Relaxed crystal structures

CaZn2P2 (P-3m1), relaxed in PBE:
{"group": "P-3m1", "cell": {"a": 4.041, "c": 6.837}, "sites": [["Ca", "1a", 0, 0, 0], ["Zn", "2d", "1/3", "2/3", 0.3662], ["P", "2d", "1/3", "2/3", 0.7381]]}

ZnSiP2 (I-42d), relaxed in PBE:
{"group": "I-42d", "cell": {"a": 5.419, "c": 10.538}, "sites": [["Zn", "4a", 0, 0, 0], ["Si", "4b", 0, 0, 0.5], ["P", "8d", 0.2673, 0.25, 0.125]]}

ZnSiN2 (Pna21), relaxed in PBE:
{"group": "Pna2_1", "cell": {"a": 5.282, "b": 6.305, "c": 5.069}, "sites": [["Zn", "4a", 0.0842, 0.6246, 0], ["Si", "4a", 0.0724, 0.1251, 0.0005], ["N", "4a", 0.0553, 0.0987, 0.3461], ["N", "4a", 0.1081, 0.652, 0.4053]]}

LiZnP (F-43m), relaxed in PBE:
{"group": "F-43m", "cell": {"a": 5.747}, "sites": [["Zn", "4a", 0, 0, 0], ["Li", "4b", 0.5, 0.5, 0.5], ["P", "4c", 0.25, 0.25, 0.25]]}

ZnGeN2 (Pna21), relaxed in PBE:
{"group": "Pna2_1", "cell": {"a": 5.51, "b": 6.492, "c": 5.247}, "sites": [["Zn", "4a", 0.0843, 0.6247, 0], ["Ge", "4a", 0.0765, 0.1255, 0.0006], ["N", "4a", 0.0664, 0.1106, 0.3598], ["N", "4a", 0.0977, 0.6398, 0.3924]]}

Zn3MoN4 (Pmn21), relaxed in PBE:
{"group": "Pmn2_1", "cell": {"a": 6.554, "b": 5.673, "c": 5.353}, "sites": [["Zn", "4b", 0.2485, 0.3321, 0.995], ["Zn", "2a", 0.5, 0.8341, 0.9937], ["Mo", "2a", 0, 0.8297, -0.0066], ["N", "4b", 0.2361, 0.6738, 0.878], ["N", "2a", 0, 0.1414, 0.8774], ["N", "2a", 0.5, 0.1716, 0.8412]]}

Zn2NBr (Pnma), relaxed in PBE:
{"group": "Pnma", "cell": {"a": 6.267, "b": 6.158, "c": 7.766}, "sites": [["Zn", "4a", 0, 0, 0], ["Zn", "4c", 0.125, 0.25, 0.3211], ["N", "4c", 0.4281, 0.25, 0.3728], ["Br", "4c", 0.4152, 0.25, 0.8878]]}

Zn2NCl (Pna21), relaxed in PBE:
{"group": "Pna2_1", "cell": {"a": 6.184, "b": 7.611, "c": 6.067}, "sites": [["Cl", "4a", 0.0835, 0.6059, 0], ["N", "4a", 0.0796, 0.1281, -0.0301], ["Zn", "4a", -0.0005, 0.0039, 0.222], ["Zn", "4a", 0.1095, 0.6672, 0.4535]]}

KZnP (P63/mmc), relaxed in PBE:
{"group": "P6_3/mmc", "cell": {"a": 4.099, "c": 10.282}, "sites": [["K", "2a", 0, 0, 0], ["Zn", "2d", "1/3", "2/3", 0.75], ["P", "2c", "1/3", "2/3", 0.25]]}

K2ZnO2 (Ibam), relaxed in PBE:
{"group": "Ibam", "cell": {"a": 6.082, "b": 10.506, "c": 5.491}, "sites": [["Zn", "4a", 0, 0, 0.25], ["O", "8j", 0.1853, 0.0952, 0], ["K", "8j", 0.1365, 0.3475, 0]]}

K2ZnO2 (I4/mmm), relaxed in PBE:
{"group": "I4/mmm", "cell": {"a": 3.978, "c": 13.305}, "sites": [["Zn", "2a", 0, 0, 0], ["O", "4e", 0, 0, 0.1323], ["K", "4e", 0, 0, 0.3346]]}

Zn2PN3 (Cmc21), relaxed in PBE:
{"group": "Cmc2_1", "cell": {"a": 9.409, "b": 5.499, "c": 4.986}, "sites": [["Zn", "8b", 0.1649, 0.3413, 0], ["P", "4a", 0, 0.1594, 0.4853], ["N", "8b", 0.1446, 0.304, 0.403], ["N", "4a", 0, 0.1188, 0.8313]]}
